Relaxed surfaces of IrPt56Co15 (P-31m)

Miller indices refer to the conventional cell with roughly a = 9.5 Å, c = 13.5 Å. A slab's termination, or an adsorbate's site, needn't be the most stable one. Unless it was free, the lattice is the bulk crystal's, which may come from another functional.

A (0001) slab (15 Co, 1 Ir and 56 Pt atoms, net moment 48.7 μB), relaxed in RPBE with the first 36 atoms held:
72
Lattice="9.6137 0 0 -4.8069 8.3257 0 0 0 25.6301" pbc="T T F"
Pt 4.787 0 5.926
Pt 2.394 1.364 5.924
Pt 7.235 1.392 5.924
Pt -0.016 2.756 5.924
Pt 4.807 2.775 5.87
Pt -2.393 4.146 5.926
Pt 2.413 4.18 5.926
Pt 0 5.55 5.87
Pt 4.791 5.57 5.924
Pt 2.428 6.934 5.924
Pt -2.412 6.962 5.924
Ir 0 0 5.996
Co 3.214 0 8.139
Co -1.607 2.783 8.139
Co 3.2 5.542 8.139
Pt 7.998 0 8.241
Pt 0.808 1.399 8.241
Pt 5.614 1.38 8.244
Pt 3.195 2.775 8.244
Pt 0.805 4.154 8.244
Pt 5.612 4.172 8.244
Pt -1.612 5.551 8.244
Pt -3.999 6.927 8.241
Pt 0.807 6.946 8.244
Co 6.407 0 10.428
Co 1.603 2.777 10.428
Co -3.203 5.548 10.428
Pt 1.601 0 10.464
Pt -0.801 1.387 10.464
Pt 4.005 1.388 10.469
Pt 6.409 2.774 10.469
Pt -0.8 4.162 10.469
Pt 4.006 4.164 10.469
Pt 1.603 5.551 10.469
Pt -0.802 6.938 10.469
Pt 4.006 6.939 10.464
Co 0 0 12.705
Pt 4.804 0 12.708
Pt 2.402 1.388 12.703
Pt 7.211 1.386 12.703
Pt 0.001 2.774 12.703
Co 4.807 2.775 12.705
Pt -2.402 4.161 12.708
Pt 2.405 4.165 12.708
Co 0 5.55 12.705
Pt 4.808 5.552 12.703
Pt -2.405 6.938 12.703
Pt 2.404 6.94 12.703
Pt 8.018 0 14.936
Pt 0.798 1.382 14.936
Pt 5.606 1.394 14.936
Pt 3.211 2.774 14.936
Pt 0.797 4.168 14.936
Pt 5.604 4.158 14.936
Pt -1.596 5.552 14.936
Pt -4.009 6.944 14.936
Pt 0.799 6.932 14.936
Co 3.206 0 15.029
Co -1.603 2.776 15.029
Co 3.204 5.549 15.029
Co 6.409 0 17.113
Co 1.602 2.775 17.113
Co -3.205 5.55 17.113
Pt 1.626 0 17.212
Pt -0.813 1.408 17.212
Pt 3.995 1.368 17.212
Pt 6.432 2.776 17.212
Pt -0.813 4.144 17.212
Pt 3.994 4.182 17.212
Pt 1.625 5.55 17.212
Pt 3.994 6.918 17.212
Pt -0.812 6.958 17.212

A (0001) slab with H2O added as an adsorbate (15 Co, 2 H, 1 Ir, 1 O and 56 Pt atoms, net moment 47.7 μB), relaxed in RPBE with the first 36 atoms held:
75
Lattice="9.6137 0 0 -4.8069 8.3257 0 0 0 25.6301" pbc="T T F"
Pt 1.626 0 5.911
Pt -0.813 1.408 5.911
Pt 3.995 1.368 5.912
Pt 6.432 2.776 5.912
Pt -0.813 4.143 5.912
Pt 3.994 4.182 5.912
Pt 1.625 5.55 5.912
Pt 3.994 6.918 5.911
Pt -0.812 6.958 5.912
Co 6.409 0 6.01
Co 1.602 2.775 6.01
Co -3.205 5.55 6.01
Co 3.206 0 8.095
Co -1.603 2.777 8.095
Co 3.204 5.549 8.095
Pt 8.018 0 8.186
Pt 0.798 1.382 8.186
Pt 5.606 1.393 8.187
Pt 3.211 2.775 8.187
Pt 0.798 4.168 8.187
Pt 5.604 4.158 8.187
Pt -1.596 5.551 8.187
Pt -4.009 6.943 8.186
Pt 0.799 6.933 8.187
Co 0 0 10.418
Pt 4.807 0 10.418
Pt 2.402 1.387 10.418
Pt 7.212 1.387 10.418
Pt 0 2.773 10.418
Co 4.807 2.775 10.418
Pt -2.403 4.163 10.418
Pt 2.403 4.163 10.418
Co 0 5.55 10.418
Pt 4.807 5.553 10.418
Pt -2.405 6.939 10.418
Pt 2.405 6.939 10.418
Pt 1.601 0.001 12.664
Co 6.405 0 12.701
Pt -0.8 1.386 12.664
Pt 4.004 1.386 12.654
Co 1.604 2.779 12.701
Pt 6.412 2.774 12.652
Pt -0.801 4.16 12.652
Pt 4.006 4.166 12.653
Co -3.203 5.547 12.702
Pt 1.605 5.551 12.654
Pt -0.803 6.94 12.653
Pt 4.006 6.94 12.664
Pt 8.006 0 14.9
Pt 0.805 1.392 14.9
Pt 5.614 1.378 14.873
Pt 3.192 2.776 14.872
Pt 0.806 4.153 14.873
Pt 5.613 4.172 14.871
Pt -1.614 5.55 14.871
Pt -4.002 6.931 14.897
Pt 0.807 6.949 14.872
Co 3.212 0.001 14.979
Co -1.606 2.782 14.98
Co 3.2 5.545 14.979
Ir -0.004 0.005 17.187
Pt 4.791 0.001 17.197
Pt 2.411 1.371 17.197
Pt 7.221 1.404 17.191
Pt -0.02 2.774 17.191
Pt 4.806 2.777 17.25
Pt -2.397 4.152 17.195
Pt 2.41 4.176 17.197
Pt -0.001 5.552 17.25
Pt 4.787 5.552 17.197
Pt 2.413 6.923 17.196
Pt -2.395 6.956 17.196
O -4.775 8.279 19.516
H 4.535 7.364 19.676
H -3.812 8.253 19.677

A (0001) slab with NH3 added as an adsorbate (15 Co, 3 H, 1 Ir, 1 N and 56 Pt atoms, net moment 47.6 μB), relaxed in RPBE with the first 36 atoms held:
76
Lattice="9.6137 0 0 -4.8069 8.3257 0 0 0 25.6301" pbc="T T F"
Pt 1.626 0 5.911
Pt -0.813 1.408 5.911
Pt 3.995 1.368 5.912
Pt 6.432 2.776 5.912
Pt -0.813 4.143 5.912
Pt 3.994 4.182 5.912
Pt 1.625 5.55 5.912
Pt 3.994 6.918 5.911
Pt -0.812 6.958 5.912
Co 6.409 0 6.01
Co 1.602 2.775 6.01
Co -3.205 5.55 6.01
Co 3.206 0 8.095
Co -1.603 2.777 8.095
Co 3.204 5.549 8.095
Pt 8.018 0 8.186
Pt 0.798 1.382 8.186
Pt 5.606 1.393 8.187
Pt 3.211 2.775 8.187
Pt 0.798 4.168 8.187
Pt 5.604 4.158 8.187
Pt -1.596 5.551 8.187
Pt -4.009 6.943 8.186
Pt 0.799 6.933 8.187
Co 0 0 10.418
Pt 4.807 0 10.418
Pt 2.402 1.387 10.418
Pt 7.212 1.387 10.418
Pt 0 2.773 10.418
Co 4.807 2.775 10.418
Pt -2.403 4.163 10.418
Pt 2.403 4.163 10.418
Co 0 5.55 10.418
Pt 4.807 5.553 10.418
Pt -2.405 6.939 10.418
Pt 2.405 6.939 10.418
Pt 1.6 0 12.669
Co 6.404 0 12.698
Pt -0.8 1.386 12.669
Pt 4.002 1.387 12.653
Co 1.605 2.779 12.698
Pt 6.412 2.773 12.653
Pt -0.8 4.16 12.653
Pt 4.006 4.166 12.653
Co -3.202 5.546 12.697
Pt 1.605 5.553 12.653
Pt -0.804 6.939 12.653
Pt 4.007 6.94 12.669
Pt 8.009 0 14.907
Pt 0.802 1.39 14.907
Pt 5.615 1.377 14.871
Pt 3.192 2.774 14.871
Pt 0.807 4.152 14.871
Pt 5.613 4.174 14.871
Pt -1.615 5.551 14.871
Pt -4.004 6.936 14.908
Pt 0.808 6.948 14.871
Co 3.211 0 14.973
Co -1.606 2.781 14.973
Co 3.201 5.545 14.973
Pt 4.793 0 17.196
Pt 2.415 1.372 17.191
Pt 7.218 1.406 17.191
Pt -0.02 2.778 17.191
Pt -2.396 4.151 17.196
Pt 2.41 4.175 17.196
Pt 4.787 5.548 17.191
Pt 2.411 6.92 17.191
Pt -2.391 6.954 17.191
Ir 0 0 17.256
Pt 4.807 2.775 17.254
Pt 0 5.55 17.254
N -4.806 8.324 19.399
H 0.481 0.83 19.749
H 3.848 8.324 19.749
H -4.326 7.493 19.75
